Relaxed structures: amorphous Al60Si24Ca16 oxynitride with 17% N

A learned potential made each cell by melting and quenching, and DFT then relaxed it at 0 K.

A cell of the glass, with its volume free (Al24Ca7N10O48Si10), relaxed in r2SCAN+rVV10:
99
Lattice="10.6323 0 0 0 10.6323 0 0 0 10.6323" pbc="T T T"
O 6.764 1.357 0.021
Ca 3.33 3.774 0.025
N 9.642 5.876 0.077
O 9.519 1.083 0.246
O 1.879 5.532 0.164
O 2.533 7.965 0.155
Si 0.393 4.928 0.313
Al 8.256 4.711 0.458
N 6.682 5.797 0.599
O 1.252 0.062 0.809
O 5.171 8.143 0.949
Si 10.291 10.366 0.885
Al 8.025 1.747 1.209
N 7.851 8.326 1.213
Si 6.503 7.321 1.468
Al 3.534 8.041 1.648
O 3.447 1.805 1.683
N 8.278 3.441 1.818
O 0.415 4.322 1.835
O 4.273 4.249 2.024
Al 2.415 0.457 2.115
O 9.858 9.944 2.371
O 7.648 0.642 2.493
Al 8.118 9.551 2.556
N 3.086 9.503 2.687
Si 4.057 2.855 2.761
Al 9.672 3.923 2.898
O 3.6 6.818 2.874
Ca 6.53 4.608 3.022
O 6.29 6.979 3.08
Ca 2.002 5.395 3.163
O 1.291 1.068 3.307
O 5.467 2.471 3.456
O 5.599 10.276 3.514
O 0.375 6.874 3.787
Al 6.519 1.097 3.854
O 2.852 3.166 3.921
O 8.915 5.226 3.851
Si 4.168 9.733 4.024
O 0.06 3.249 4.133
Al 4.809 6.914 4.146
Ca 0.746 9.209 4.191
Si 1.342 2.332 4.306
O 7.941 9.244 4.307
O 3.525 0.449 4.735
Si 9.911 6.165 4.727
O 5.238 5.261 4.862
N 4.342 8.467 5.153
N 7.542 1.431 5.311
O 2.618 5.407 5.498
O 9.05 7.321 5.515
Si 7.683 8.165 5.535
Al 3.917 4.294 5.647
Al 8.535 10.607 5.628
N 1.595 2.011 5.945
Si 3.104 1.28 6.025
N 10.276 10.495 5.981
O 10.607 5.537 6.077
O 1.384 8.083 6.142
O 4.186 2.508 6.221
N 6.503 7.237 6.311
Al 1.543 6.317 6.512
O 7.661 4.355 6.628
Al 7.765 2.596 6.668
Al 6.279 5.424 6.656
O 7.919 9.265 6.751
Al 0.162 1.313 6.892
Al 4.946 8.23 6.894
O 3.062 0.126 7.224
O 4.77 4.638 7.212
Al 2.403 8.974 7.253
Ca 10.144 8.703 7.459
O 9.378 2.296 7.601
O 3.514 7.749 7.831
O 6.426 2.212 7.878
Al 4.813 3.019 7.889
Ca 9.621 5.128 8.127
Al 7.138 7.829 8.104
O 1.371 6.216 8.267
O 5.806 8.925 8.34
O 6.531 6.096 8.528
O 0.788 1.312 8.646
O 1.336 9.311 8.566
Al 2.544 0.956 8.804
O 3.492 2.406 8.835
O 8.671 7.686 8.884
Al 10.024 2.284 9.383
Al 6.854 2.626 9.511
Al 2.615 6.648 9.483
O 8.384 3.457 9.706
O 5.595 3.851 9.663
Si 5.721 5.517 9.836
O 4.173 5.895 9.847
O 0.343 3.67 9.87
O 3.241 10.504 9.975
Al 1.81 9.433 10.215
Ca 5.437 10.047 10.264
Al 9.118 7.66 10.618
O 10.331 9.027 10.585

A cell of the glass, with its volume free (Al26Ca6N10O50Si10), relaxed in r2SCAN+rVV10:
102
Lattice="10.5774 0 0 0 10.5774 0 0 0 10.5774" pbc="T T T"
O 3.418 5.897 0.242
O 7.581 8.584 0.22
Al 3.254 2.017 0.314
O 2.026 3.377 0.398
N 2.647 0.421 0.918
Al 9.683 5.089 0.946
O 0.718 5.985 0.946
Si 2.209 9.394 0.871
O 5.982 10.366 1.119
Al 0.696 2.456 1.258
O 8.964 10.515 1.316
N 7.989 5.705 1.352
Al 4.234 7.018 1.47
O 0.633 8.919 1.514
Al 7.579 7.468 1.626
O 6.008 4.069 1.706
Ca 7.119 1.811 1.762
O 3.968 2.344 1.948
O 10.117 3.651 1.904
Al 1.293 7.296 2.034
N 2.947 8.222 2
O 5.972 8.071 2.317
Al 9.773 9.406 2.436
Al 4.482 3.891 2.58
Si 7.15 4.869 2.619
Si 5.883 9.723 2.62
Al 3.017 0.866 2.674
O 4.11 5.655 2.653
O 8.845 7.977 2.666
O 1.348 1.967 2.85
O 7.922 3.617 3.268
O 7.242 10.115 3.507
N 4.532 10.307 3.522
Al 9.619 3.466 3.637
O 0.912 6.938 3.641
O 1.987 10.31 3.602
O 6.671 5.973 3.727
Al 3.15 8.906 3.919
O 9.937 10.123 4.004
Al 0.65 0.885 4.106
N 5.061 3.866 4.231
O 9.575 1.849 4.293
Al 4.904 5.76 4.348
O 10.348 4.711 4.54
O 4.298 7.492 4.557
Ca 7.68 7.848 4.631
Al 8.35 0.531 4.673
O 6.699 1.528 4.919
Si 0.269 6.179 4.899
Al 5.201 0.374 5.128
Si 5.681 2.849 5.354
O 9.681 7.149 5.531
O 2.371 8.618 5.533
O 1.188 0.881 5.783
O 4.434 1.829 5.807
Ca 0.27 9.15 5.893
O 1.599 6.064 5.998
Al 3.242 7.144 6.03
O 4.346 5.602 6.13
O 5.798 9.645 6.168
O 8.438 10.149 6.211
O 6.225 3.677 6.623
O 6.684 6.882 6.57
Al 5.607 8.156 7.129
Al 6.03 5.31 7.166
Si 1.792 0.94 7.257
Al 7.104 10.264 7.346
Ca 3.448 3.8 7.447
O 10.047 5.141 7.451
Al 0.915 6.072 7.639
N 3.3 0.342 7.685
Ca 8.665 7.201 7.829
O 0.425 7.742 7.823
N 3.936 7.766 7.756
N 6.291 1.201 8.008
O 1.443 2.39 7.956
O 0.583 0.041 8.117
N 8.96 2.573 8.228
O 7.658 5.12 8.34
Si 9.082 4.27 8.424
O 6.745 8.815 8.386
Si 4.687 0.964 8.54
O 4.98 5.257 8.62
Al 3.376 9.304 8.602
O 2.116 5.438 8.744
Al 10.538 1.761 8.826
Si 7.591 1.816 8.954
Al 0.659 9.003 9.001
Al 3.97 6.581 9.237
O 8.209 0.275 9.347
O 4.184 2.265 9.416
O 4.753 10.124 9.442
O 9.729 8.832 9.758
O 9.773 4.598 9.874
N 2.197 8.754 9.865
Ca 6.426 4.683 10.21
Al 5.961 9.107 10.222
O 7.139 2.571 10.289
O 0.038 1.585 10.512
Al 1.911 5.082 10.497
O 5.101 7.548 10.459
Si 8.696 9.793 10.482

A cell of the glass, with its volume free (Al24Ca7N10O48Si10), relaxed in r2SCAN+rVV10:
99
Lattice="10.7046 0 0 0 10.7046 0 0 0 10.7046" pbc="T T T"
N 10.593 4.197 0.038
Al 2.49 6.547 0.425
Ca 2.241 9.943 0.511
O 5.654 6.521 0.725
Al 10.265 7.672 0.723
O 5.507 0.906 0.785
Al 0.063 2.579 0.814
O 10.121 9.484 0.79
O 7.763 4.873 1.114
Al 5.875 9.876 1.128
O 9.285 1.496 1.173
O 1.239 7.473 1.222
O 3.038 5.368 1.545
Si 6.49 5.609 1.723
O 4.404 9.115 1.773
O 7.247 9.518 2.106
O 9.312 7.711 2.216
Al 8.99 9.473 2.232
Al 5.095 1.656 2.345
N 3.581 2.629 2.316
O 0.576 2.305 2.513
Si 3.763 4.279 2.507
O 5.413 4.565 2.458
O 2.31 0.023 2.677
Al 9.669 1.472 2.974
Al 2.154 1.726 3.109
O 7.063 6.371 3.069
O 10.106 5.435 3.168
Al 3.563 9.672 3.2
Ca 1.5 6.292 3.295
Al 8.812 6.593 3.44
N 9.696 10.47 3.539
O 4.91 0.118 3.625
O 6.369 2.03 3.593
O 3.117 4.744 3.944
Ca 6.063 8.273 4.042
O 9.123 2.655 4.156
O 3.351 8.259 4.214
Al 9.787 4.227 4.379
Si 6.159 0.73 4.56
Ca 6.466 4.373 4.673
O 2.212 2.065 4.843
O 7.234 10.257 4.826
O 8.554 7.861 4.871
Al 8.983 9.769 5.027
O 8.558 5.373 5.152
Al 2.937 3.605 5.298
O 0.445 4.057 5.389
O 1.262 6.8 5.519
O 4.668 3.425 5.683
Al 2.541 7.988 5.742
N 6.283 6.569 5.885
Si 7.933 6.681 5.979
Ca 0.235 1.829 6.103
N 5.611 1.021 6.155
O 5.126 9.012 6.305
O 2.052 9.572 6.406
Al 1.026 5.29 6.47
N 9.873 10.224 6.565
O 2.579 4.548 6.724
Si 5.353 2.552 6.847
O 6.786 3.339 7.047
Al 5.17 7.379 7.053
Si 5.719 10.297 7.072
O 3.338 7.339 7.254
O 8.685 6.969 7.411
Al 0.518 9.4 7.421
O 7.187 9.983 7.618
O 8.909 1.962 7.703
Al 8.695 0.215 7.774
O 1.848 1.18 7.828
Al 2.872 10.45 7.782
N 10.696 5.1 8.007
O 0.418 7.727 8.016
O 4.561 2.582 8.263
O 4.603 10.573 8.277
Si 7.68 2.825 8.378
Si 9.978 6.568 8.401
Ca 3.824 4.745 8.475
O 5.603 7.01 8.69
Al 2.255 7.586 8.742
O 1.87 9.42 8.853
O 6.76 1.702 9.15
O 1.984 3.375 9.234
O 8.061 4.114 9.213
Ca 7.765 8.389 9.188
O 9.141 10.265 9.299
Si 1.937 1.751 9.39
Si 0.885 4.628 9.433
N 2.02 5.91 9.528
Al 5.062 1.288 9.599
O 3.309 1.12 10.032
N 9.429 6.765 10.017
Al 5.122 7.663 10.242
O 3.379 7.865 10.251
O 6.033 9.134 10.287
N 0.731 1.239 10.416
Al 8.914 4.931 10.504
Al 9.901 0.306 10.64

A cell of the glass, with its volume free (Al26Ca7N10O51Si10), relaxed in r2SCAN+rVV10:
104
Lattice="10.6215 0 0 0 10.6215 0 0 0 10.6215" pbc="T T T"
O 4.997 0.121 0.144
Al 7.696 5.106 0.072
O 10.01 4.131 0.248
O 6.133 6.107 0.338
Al 4.569 7.253 0.399
Al 0.357 0.582 0.749
O 2.022 3.885 0.746
Si 3.515 4.687 0.708
O 2.31 0.719 0.762
O 7.54 3.321 0.816
Al 9.279 2.645 0.987
O 3.017 8.774 1.012
O 7.573 0.016 1.221
O 5.707 8.353 1.197
O 3.466 6.169 1.291
Ca 10.154 6.563 1.515
O 0.305 2.153 1.636
O 4.507 3.765 1.59
Al 5.785 10.113 1.597
Al 7.016 7.034 1.766
O 7.993 5.42 1.995
O 8.496 7.982 2.047
O 10.215 10.235 1.991
Al 1.313 3.394 2.305
Al 3.094 1.025 2.426
O 4.797 0.715 2.546
Al 8.513 9.647 2.509
Al 7.413 3.854 2.559
O 8.699 2.576 2.844
Al 2.691 8.742 2.778
O 0.542 4.818 2.918
O 1.071 7.963 3.079
O 6.637 9.615 3.214
O 2.068 10.419 3.173
N 2.722 2.658 3.29
Al 4.338 3.669 3.353
O 6.368 6.917 3.433
Al 0.292 10.352 3.637
N 6.151 3.441 3.769
N 4.158 8.612 3.885
Si 5.816 8.356 3.96
O 9.112 10.117 4.116
Ca 6.26 1.044 4.245
O 0.196 1.692 4.33
Si 9.314 2.437 4.385
Al 0.185 4.984 4.621
Si 0.81 7.79 4.719
Al 1.788 2.457 4.887
O 9.426 3.954 4.893
O 4.289 4.645 4.938
O 2.3 6.996 5.035
N 10.318 6.64 5.277
N 0.563 9.413 5.292
O 8.41 1.537 5.358
Si 5.765 3.79 5.432
O 1.59 4.17 5.429
Ca 7.846 6.442 5.354
Al 3.568 8.156 5.532
O 6.404 8.364 5.475
Al 9.384 10.434 5.892
O 5.281 2.311 5.953
Al 2.864 5.462 6.02
O 2.256 1.365 6.116
N 6.906 4.489 6.469
Al 1.544 10.42 6.52
O 2.898 9.298 6.71
O 4.317 7.234 6.802
O 7.959 10.091 6.798
Al 6.811 8.845 7.119
Al 0.006 6.476 7.168
Ca 6.999 1.524 7.261
O 1.716 6.196 7.322
O 3.646 4.736 7.443
N 10.617 0.285 7.547
O 9.357 5.326 7.527
Ca 3.244 2.578 7.709
Si 8.155 4.261 7.661
O 7.446 7.321 7.742
O 8.853 2.773 7.822
Al 3.915 8.598 8.076
Ca 5.628 5.845 8.169
O 10.24 7.874 8.155
N 5.525 9.475 8.184
O 4.875 1.578 8.636
Al 10.165 1.834 8.561
Al 2.792 5.751 8.704
Al 10.344 9.534 8.81
O 0.943 2.916 9.023
Al 8.629 7.606 9.038
O 7.269 4.422 9.065
O 3.146 9.864 9.135
Si 5.4 0.143 9.207
O 3.844 7.18 9.327
O 7.001 0.822 9.445
N 8.733 9.31 9.649
O 1.324 5.572 9.719
O 3.931 4.512 9.793
Si 0.823 4.117 10.126
O 0.857 9.788 10.226
Si 8.226 0.105 10.289
N 9.522 1.271 10.301
O 8.764 6.435 10.285
Ca 5.636 2.713 10.417
Si 2.49 9.896 10.564

A cell of the glass, with its volume free (Al24Ca6N10O47Si10), relaxed in r2SCAN+rVV10:
97
Lattice="10.3987 0 0 0 10.3987 0 0 0 10.3987" pbc="T T T"
Si 9.156 6.777 0.224
O 9.372 4.941 0.322
N 3.574 5.143 0.554
O 8.748 8.476 0.576
N 3.711 9.574 0.696
Al 2.137 0.021 0.829
Al 5.422 10.256 0.88
Ca 5.848 6.568 1.093
O 8.41 2.235 1.243
Si 4.469 3.752 1.154
O 6.064 4.096 1.23
O 2.089 7.489 1.165
Al 9.143 10.004 1.382
O 0.499 3.08 1.56
O 10.041 6.691 1.65
O 6.09 8.81 1.647
Si 2.838 6.186 1.731
O 5.872 1.311 1.792
N 0.543 9.977 1.76
O 2.401 1.406 1.881
Al 10.386 4.734 1.861
Al 0.675 8.117 2.017
Al 6.9 2.691 2.071
Al 0.74 1.685 2.634
O 1.722 5.34 2.612
O 4.026 3.392 2.697
O 4.046 6.606 2.713
O 7.432 6.707 2.761
Al 7.142 8.44 2.968
O 8.445 9.668 2.977
Ca 4.026 8.868 3.239
Al 3.23 1.93 3.348
O 9.595 1.674 3.648
O 7.24 3.668 3.56
N 9.829 4.754 3.701
Al 8.067 5.337 3.677
O 0.821 7.693 3.713
Al 0.795 5.949 4.132
N 1.603 2.418 4.232
O 3.808 0.62 4.327
O 6.111 9.043 4.258
Al 9.11 0.159 4.361
Ca 3.595 5.014 4.41
Al 10.118 3.122 4.651
O 6.454 1.335 4.814
Al 7.057 2.896 5.169
O 7.769 5.837 5.288
Al 1.043 8.475 5.277
O 0.017 9.924 5.287
O 5.054 6.344 5.399
O 2.759 8.834 5.445
Si 6.344 10.209 5.38
O 1.83 5.945 5.507
O 8.007 10.025 5.703
Si 1.956 2.408 5.922
O 8.666 2.792 5.884
O 3.312 3.331 6.024
Si 6.384 5.731 6.03
Al 3.535 10.384 5.979
O 6.019 4.067 6.066
O 10.236 7.692 6.327
O 0.593 3.253 6.403
N 5.254 9.909 6.633
Al 9.257 9.114 6.686
N 2.178 0.998 6.855
Ca 3.979 7.53 6.92
Al 4.634 3.552 7.13
Al 9.527 3.192 7.4
O 6.572 6.275 7.517
Ca 0.548 6.053 7.644
O 5.271 2.139 7.766
O 9.021 4.739 7.926
O 0.001 9.842 8.029
Si 1.602 0.028 8.146
N 7.846 8.763 8.103
O 2.737 9.257 8.24
O 4.381 4.836 8.273
Al 6.093 9.689 8.263
Si 6.881 7.378 8.671
O 1.815 4.571 8.875
O 9.783 2.401 8.987
O 2.943 6.908 8.99
N 5.395 8.138 9.051
Si 3.179 5.332 9.239
Al 9.272 9.045 9.286
Al 5.654 2.116 9.406
Al 8.144 4.688 9.422
O 10.098 7.371 9.377
O 7.36 2.924 9.454
O 1.6 0.668 9.65
Al 3.637 8.47 9.615
O 6.046 0.416 9.655
N 7.575 6.386 9.901
O 8.837 0.325 10.141
Si 8.639 1.957 10.068
Ca 1.674 2.813 10.115
O 4.248 2.674 10.352

A cell of the glass, with its volume free (Al26Ca7N10O51Si10), relaxed in r2SCAN+rVV10:
104
Lattice="10.878 0 0 0 10.878 0 0 0 10.878" pbc="T T T"
N 3.469 8.714 0.114
O 4.836 3.314 0.281
N 7.355 4.244 0.426
O 3.861 5.794 0.429
O 10.039 6.429 0.449
Al 8.857 3.068 0.524
Al 0.354 5.095 0.5
Ca 8.042 10.647 0.535
Al 1.964 9.704 0.681
Al 2.902 7.164 0.945
O 5.721 10.438 1.089
O 0.665 8.593 1.183
Ca 3.917 1.326 1.277
Si 4.274 4.516 1.273
O 9.968 4.084 1.407
O 2.037 0.272 1.543
O 8.614 1.696 1.589
O 3.113 3.577 1.951
Al 6.915 4.339 2.242
O 1.06 5.072 2.218
O 5.316 5.037 2.393
O 7.761 9.626 2.552
N 2.589 7.52 2.726
O 6.545 2.684 2.775
Al 0.831 7.976 2.819
Al 10.077 5.224 2.864
Al 6.087 10.363 2.883
Si 2.062 4.089 3.136
N 8.124 5.295 3.238
Al 8.305 1.691 3.343
N 4.58 0.827 3.375
Ca 1.017 0.632 3.506
O 10.509 6.855 3.552
Al 9.131 9.845 3.651
O 9.596 0.613 3.829
O 1.358 2.829 3.831
O 10.82 9.212 3.787
Si 5.673 1.935 3.98
O 5.436 9.265 4.135
O 6.945 0.736 4.176
Al 3.302 6.783 4.198
Ca 6.799 7.347 4.159
N 2.834 4.96 4.37
O 10.174 4.547 4.576
O 8.266 2.852 4.724
Si 8.544 4.499 4.702
Al 4.174 10.476 4.682
O 2.448 10.244 4.804
O 4.962 6.372 4.911
O 8.548 8.749 4.947
Al 10.093 7.871 4.996
Al 4.506 4.622 5.143
N 5.431 3.027 5.263
Ca 1.051 4.089 5.833
O 3.079 7.735 5.755
Al 7.065 3.09 6.145
N 7.66 4.836 6.107
Al 2.082 9.165 6.097
O 0.535 8.268 6.228
Ca 6.973 10.243 6.186
O 4.809 0.022 6.305
O 9.673 6.704 6.462
Al 4.289 6.918 6.8
O 4.212 5.083 6.887
O 5.695 7.908 7.211
O 7.482 1.883 7.358
Al 8.483 5.685 7.42
Si 0.099 7.131 7.381
O 1.202 5.981 7.592
Al 3.9 0.385 7.747
N 2.382 10.102 7.664
O 0.555 2.99 7.765
O 7.976 8.886 7.774
O 3.564 2.164 7.996
Al 4.321 3.812 8.096
O 10.519 10.554 8.109
O 9.654 4.891 8.393
O 3.355 7.305 8.44
Si 6.799 7.95 8.39
O 7.51 6.507 8.623
O 10.524 7.831 8.74
Si 1.114 10.691 8.692
O 5.857 4.04 8.847
Al 9.244 9.566 8.825
Si 7.934 1.628 8.914
Al 1.945 2.773 8.905
Si 10.345 3.543 8.893
O 2.905 4.305 9.046
Al 2.303 5.969 9.026
Al 3.085 8.967 9.128
O 8.125 0.061 9.16
O 4.468 10.309 9.182
O 1.586 1.158 9.462
N 9.199 2.54 9.605
O 6.329 8.366 9.919
O 1.327 9.507 9.862
O 6.681 1.9 9.988
O 0.621 3.886 10.06
Si 6.248 3.453 10.303
O 9.277 8.955 10.502
O 1.53 6.506 10.565
Al 10.748 7.899 10.59
Al 5.114 9.462 10.646
Ca 7.914 6.589 10.857
